Relaxed structures from a DFT study of SiHF3 adsorbed on Si-terminated C54-TiSi2(111)

They can include metastable forms and reference structures, such as a clean host or a free molecule. Learned potentials proposed many of the starting structures, and made any amorphous part.

A slab (F3HSi49Ti24), relaxed in rev-vdW-DF2 with the first 30 atoms held:
77
Lattice="11.8869 0 0 -3.2621 11.4608 0 0 0 25" pbc="T T F"
Si 0.07 2.651 6
Si 6.014 2.651 6
Si 2.945 6.471 6
Si 8.889 6.471 6
Si -0.123 10.292 6
Si 5.82 10.292 6
Si 3.042 1.896 6.934
Si 8.986 1.896 6.934
Si -0.026 5.716 6.934
Si 5.917 5.716 6.934
Si 2.849 9.536 6.934
Si 8.792 9.536 6.934
Ti 5.072 0.384 7.256
Ti 11.016 0.384 7.256
Ti 2.004 4.204 7.256
Ti 7.947 4.204 7.256
Ti -1.065 8.024 7.256
Ti 4.879 8.024 7.256
Ti -0.968 3.448 8.19
Ti 4.975 3.448 8.19
Ti 1.907 7.269 8.19
Ti 7.85 7.269 8.19
Ti -1.162 11.089 8.19
Ti 4.782 11.089 8.19
Si 1.062 1.936 8.512
Si 7.005 1.936 8.512
Si 3.937 5.757 8.512
Si 9.88 5.757 8.512
Si 0.868 9.577 8.512
Si 6.812 9.577 8.512
Si 3.975 1.23 9.441
Si 9.944 1.217 9.451
Si 0.926 5.032 9.457
Si 6.868 5.031 9.459
Si -2.151 8.846 9.453
Si 3.802 8.85 9.46
Si 2.921 3.467 9.739
Si 8.864 3.455 9.725
Si -0.158 7.268 9.723
Si 5.8 7.278 9.742
Si 2.7 11.098 9.735
Si 8.678 11.099 9.735
Si -0.056 2.707 10.543
Si 5.886 2.683 10.521
Si 2.831 6.511 10.543
Si 8.761 6.521 10.545
Si -0.245 10.366 10.51
Si 5.745 10.365 10.521
Ti 1.975 1.187 11.129
Ti 7.955 1.195 11.126
Ti -1.079 5.007 11.12
Ti 4.868 4.991 11.148
Ti 1.777 8.808 11.108
Ti 7.744 8.829 11.145
Ti 10.87 0.46 11.887
Ti 1.854 4.269 11.898
Ti 7.824 4.282 11.886
Ti -1.221 8.076 11.892
Ti 4.744 8.084 11.906
Ti 4.944 0.439 12.003
Si 0.736 6.564 12.248
Si 3.618 10.355 12.179
Si 3.789 2.736 12.255
Si 9.764 2.761 12.271
Si 6.692 6.567 12.261
Si -2.326 10.402 12.277
Si -0.003 10.168 12.828
Si 0.215 2.599 12.905
Si 6.14 2.692 12.862
Si 9.024 6.429 12.913
Si 3.063 6.455 12.905
Si 5.932 10.266 12.891
H 2.739 11.24 13.368
Si 4.537 0.422 14.614
F 3.152 1.083 15.113
F 5.644 1.309 15.402
F 1.354 10.478 15.415

A slab (F3HSi49Ti24), relaxed in rev-vdW-DF2 with the first 30 atoms held:
77
Lattice="11.8869 0 0 -3.2621 11.4608 0 0 0 25" pbc="T T F"
Si 0.07 2.651 6
Si 6.014 2.651 6
Si 2.945 6.471 6
Si 8.889 6.471 6
Si -0.123 10.292 6
Si 5.82 10.292 6
Si 3.042 1.896 6.934
Si 8.986 1.896 6.934
Si -0.026 5.716 6.934
Si 5.917 5.716 6.934
Si 2.849 9.536 6.934
Si 8.792 9.536 6.934
Ti 5.072 0.384 7.256
Ti 11.016 0.384 7.256
Ti 2.004 4.204 7.256
Ti 7.947 4.204 7.256
Ti -1.065 8.024 7.256
Ti 4.879 8.024 7.256
Ti -0.968 3.448 8.19
Ti 4.975 3.448 8.19
Ti 1.907 7.269 8.19
Ti 7.85 7.269 8.19
Ti -1.162 11.089 8.19
Ti 4.782 11.089 8.19
Si 1.062 1.936 8.512
Si 7.005 1.936 8.512
Si 3.937 5.757 8.512
Si 9.88 5.757 8.512
Si 0.868 9.577 8.512
Si 6.812 9.577 8.512
Si 3.997 1.211 9.458
Si 9.941 1.211 9.458
Si 0.929 5.031 9.459
Si 6.872 5.032 9.457
Si -2.14 8.851 9.458
Si 3.804 8.852 9.458
Si 2.921 3.452 9.736
Si 8.863 3.453 9.735
Si -0.149 7.273 9.735
Si 5.795 7.273 9.734
Si 2.726 11.093 9.735
Si 8.67 11.093 9.735
Si -0.049 2.703 10.539
Si 5.893 2.704 10.536
Si 2.826 6.523 10.538
Si 8.768 6.523 10.537
Si -0.243 10.343 10.538
Si 5.701 10.344 10.538
Ti 1.993 1.185 11.129
Ti 7.936 1.184 11.127
Ti -1.077 5.004 11.13
Ti 4.867 5.004 11.124
Ti 1.799 8.824 11.129
Ti 7.742 8.825 11.127
Ti 4.925 0.449 11.899
Ti 10.868 0.45 11.9
Ti 1.859 4.27 11.901
Ti 7.799 4.27 11.899
Ti -1.213 8.091 11.9
Ti 4.732 8.091 11.898
Si 3.81 2.752 12.267
Si 9.75 2.751 12.262
Si 0.736 6.571 12.261
Si 6.683 6.573 12.261
Si -2.33 10.393 12.262
Si 3.614 10.392 12.26
Si 0.198 2.61 12.898
Si 6.148 2.595 12.893
Si 3.07 6.434 12.896
Si 9.016 6.428 12.897
Si 0.004 10.248 12.898
Si 5.948 10.247 12.898
H 5.048 5.347 15.231
F 7.467 5.045 15.874
Si 5.947 4.742 16.221
F 5.759 3.166 16.276
F 5.654 5.32 17.668

A slab (F3HSi49Ti24), relaxed in rev-vdW-DF2 with the first 30 atoms held:
77
Lattice="11.8869 0 0 -3.2621 11.4608 0 0 0 25" pbc="T T F"
Si 0.07 2.651 6
Si 6.014 2.651 6
Si 2.945 6.471 6
Si 8.889 6.471 6
Si -0.123 10.292 6
Si 5.82 10.292 6
Si 3.042 1.896 6.934
Si 8.986 1.896 6.934
Si -0.026 5.716 6.934
Si 5.917 5.716 6.934
Si 2.849 9.536 6.934
Si 8.792 9.536 6.934
Ti 5.072 0.384 7.256
Ti 11.016 0.384 7.256
Ti 2.004 4.204 7.256
Ti 7.947 4.204 7.256
Ti -1.065 8.024 7.256
Ti 4.879 8.024 7.256
Ti -0.968 3.448 8.19
Ti 4.975 3.448 8.19
Ti 1.907 7.269 8.19
Ti 7.85 7.269 8.19
Ti -1.162 11.089 8.19
Ti 4.782 11.089 8.19
Si 1.062 1.936 8.512
Si 7.005 1.936 8.512
Si 3.937 5.757 8.512
Si 9.88 5.757 8.512
Si 0.868 9.577 8.512
Si 6.812 9.577 8.512
Si 3.975 1.231 9.441
Si 9.945 1.218 9.451
Si 0.926 5.033 9.457
Si 6.868 5.032 9.458
Si -2.151 8.846 9.453
Si 3.802 8.849 9.46
Si 2.921 3.467 9.739
Si 8.864 3.456 9.725
Si -0.158 7.268 9.723
Si 5.8 7.279 9.742
Si 2.699 11.099 9.735
Si 8.678 11.1 9.735
Si -0.055 2.708 10.543
Si 5.886 2.684 10.522
Si 2.831 6.511 10.543
Si 8.761 6.522 10.545
Si -0.244 10.366 10.51
Si 5.746 10.365 10.521
Ti 1.976 1.188 11.129
Ti 7.956 1.196 11.126
Ti -1.079 5.008 11.121
Ti 4.868 4.992 11.148
Ti 1.777 8.808 11.107
Ti 7.745 8.829 11.145
Ti 10.871 0.461 11.887
Ti 1.854 4.269 11.899
Ti 7.823 4.283 11.887
Ti -1.222 8.077 11.892
Ti 4.743 8.085 11.907
Ti 4.944 0.441 12.005
Si 0.736 6.565 12.248
Si 3.618 10.357 12.181
Si 3.79 2.737 12.255
Si 9.764 2.763 12.27
Si 6.691 6.568 12.261
Si -2.328 10.402 12.278
Si -0.005 10.17 12.828
Si 0.215 2.601 12.905
Si 6.142 2.69 12.862
Si 9.023 6.431 12.913
Si 3.063 6.456 12.906
Si 5.931 10.27 12.892
H 2.723 11.225 13.376
Si 4.544 0.423 14.62
F 3.159 1.082 15.123
F 5.654 1.307 15.405
F 1.362 10.477 15.417

A slab (F3HSi49Ti24), relaxed in rev-vdW-DF2 with the first 30 atoms held:
77
Lattice="11.8869 0 0 -3.2621 11.4608 0 0 0 25" pbc="T T F"
Si 0.07 2.651 6
Si 6.014 2.651 6
Si 2.945 6.471 6
Si 8.889 6.471 6
Si -0.123 10.292 6
Si 5.82 10.292 6
Si 3.042 1.896 6.934
Si 8.986 1.896 6.934
Si -0.026 5.716 6.934
Si 5.917 5.716 6.934
Si 2.849 9.536 6.934
Si 8.792 9.536 6.934
Ti 5.072 0.384 7.256
Ti 11.016 0.384 7.256
Ti 2.004 4.204 7.256
Ti 7.947 4.204 7.256
Ti -1.065 8.024 7.256
Ti 4.879 8.024 7.256
Ti -0.968 3.448 8.19
Ti 4.975 3.448 8.19
Ti 1.907 7.269 8.19
Ti 7.85 7.269 8.19
Ti -1.162 11.089 8.19
Ti 4.782 11.089 8.19
Si 1.062 1.936 8.512
Si 7.005 1.936 8.512
Si 3.937 5.757 8.512
Si 9.88 5.757 8.512
Si 0.868 9.577 8.512
Si 6.812 9.577 8.512
Si 3.997 1.21 9.459
Si 9.941 1.212 9.457
Si 0.929 5.031 9.458
Si 6.872 5.031 9.459
Si -2.14 8.852 9.458
Si 3.804 8.851 9.458
Si 2.92 3.453 9.735
Si 8.864 3.453 9.735
Si -0.148 7.273 9.736
Si 5.795 7.273 9.735
Si 2.727 11.092 9.736
Si 8.67 11.093 9.735
Si -0.05 2.702 10.537
Si 5.894 2.702 10.537
Si 2.826 6.523 10.538
Si 8.77 6.523 10.539
Si -0.243 10.343 10.539
Si 5.699 10.344 10.537
Ti 1.991 1.183 11.128
Ti 7.936 1.185 11.125
Ti -1.077 5.004 11.128
Ti 4.867 5.004 11.129
Ti 1.799 8.825 11.128
Ti 7.742 8.825 11.127
Ti 4.927 0.45 11.9
Ti 10.867 0.45 11.898
Ti 1.855 4.27 11.9
Ti 7.8 4.27 11.898
Ti -1.213 8.091 11.9
Ti 4.731 8.09 11.899
Si 3.804 2.751 12.261
Si 9.751 2.752 12.26
Si 0.738 6.573 12.262
Si 6.683 6.572 12.261
Si -2.331 10.392 12.263
Si 3.617 10.393 12.265
Si 0.196 2.607 12.898
Si 6.137 2.615 12.895
Si 3.073 6.427 12.898
Si 9.018 6.426 12.899
Si 5.957 10.237 12.895
Si 0.004 10.25 12.898
H 7.54 0.928 15.26
F 9.736 2.064 15.751
Si 8.652 1.001 16.216
F 6.109 11.054 16.36
F 8.13 1.434 17.649

A slab (F3HSi49Ti24), relaxed in rev-vdW-DF2 with the first 30 atoms held:
77
Lattice="11.8869 0 0 -3.2621 11.4608 0 0 0 25" pbc="T T F"
Si 0.07 2.651 6
Si 6.014 2.651 6
Si 2.945 6.471 6
Si 8.889 6.471 6
Si -0.123 10.292 6
Si 5.82 10.292 6
Si 3.042 1.896 6.934
Si 8.986 1.896 6.934
Si -0.026 5.716 6.934
Si 5.917 5.716 6.934
Si 2.849 9.536 6.934
Si 8.792 9.536 6.934
Ti 5.072 0.384 7.256
Ti 11.016 0.384 7.256
Ti 2.004 4.204 7.256
Ti 7.947 4.204 7.256
Ti -1.065 8.024 7.256
Ti 4.879 8.024 7.256
Ti -0.968 3.448 8.19
Ti 4.975 3.448 8.19
Ti 1.907 7.269 8.19
Ti 7.85 7.269 8.19
Ti -1.162 11.089 8.19
Ti 4.782 11.089 8.19
Si 1.062 1.936 8.512
Si 7.005 1.936 8.512
Si 3.937 5.757 8.512
Si 9.88 5.757 8.512
Si 0.868 9.577 8.512
Si 6.812 9.577 8.512
Si 9.919 1.231 9.441
Si 4.001 1.217 9.451
Si 0.924 5.031 9.459
Si 6.869 5.032 9.457
Si 3.792 8.846 9.453
Si -2.141 8.85 9.46
Si 2.921 3.455 9.725
Si 8.865 3.467 9.739
Si -0.143 7.278 9.742
Si 5.786 7.268 9.723
Si 2.734 11.1 9.736
Si 8.643 11.097 9.736
Si -0.058 2.683 10.521
Si 5.887 2.707 10.543
Si 2.818 6.522 10.545
Si 8.774 6.511 10.543
Si -0.199 10.364 10.521
Si 5.698 10.366 10.51
Ti 2.011 1.194 11.127
Ti 7.918 1.187 11.129
Ti -1.075 4.992 11.148
Ti 4.864 5.007 11.12
Ti 1.801 8.829 11.145
Ti 7.72 8.808 11.108
Ti 4.927 0.46 11.887
Ti 1.881 4.283 11.886
Ti 7.797 4.269 11.898
Ti -1.2 8.084 11.906
Ti 4.722 8.076 11.892
Ti 10.888 0.44 12.004
Si 6.679 6.565 12.248
Si -2.326 10.356 12.18
Si 9.733 2.736 12.254
Si 3.82 2.761 12.271
Si 0.749 6.568 12.261
Si 3.617 10.402 12.278
Si 5.941 10.168 12.828
Si 6.158 2.6 12.904
Si 0.198 2.693 12.862
Si 3.081 6.429 12.913
Si 9.006 6.455 12.905
Si -0.011 10.265 12.891
H 8.678 11.24 13.371
Si 10.475 0.427 14.614
F 9.083 1.081 15.105
F -0.314 1.32 15.405
F 7.293 10.485 15.419
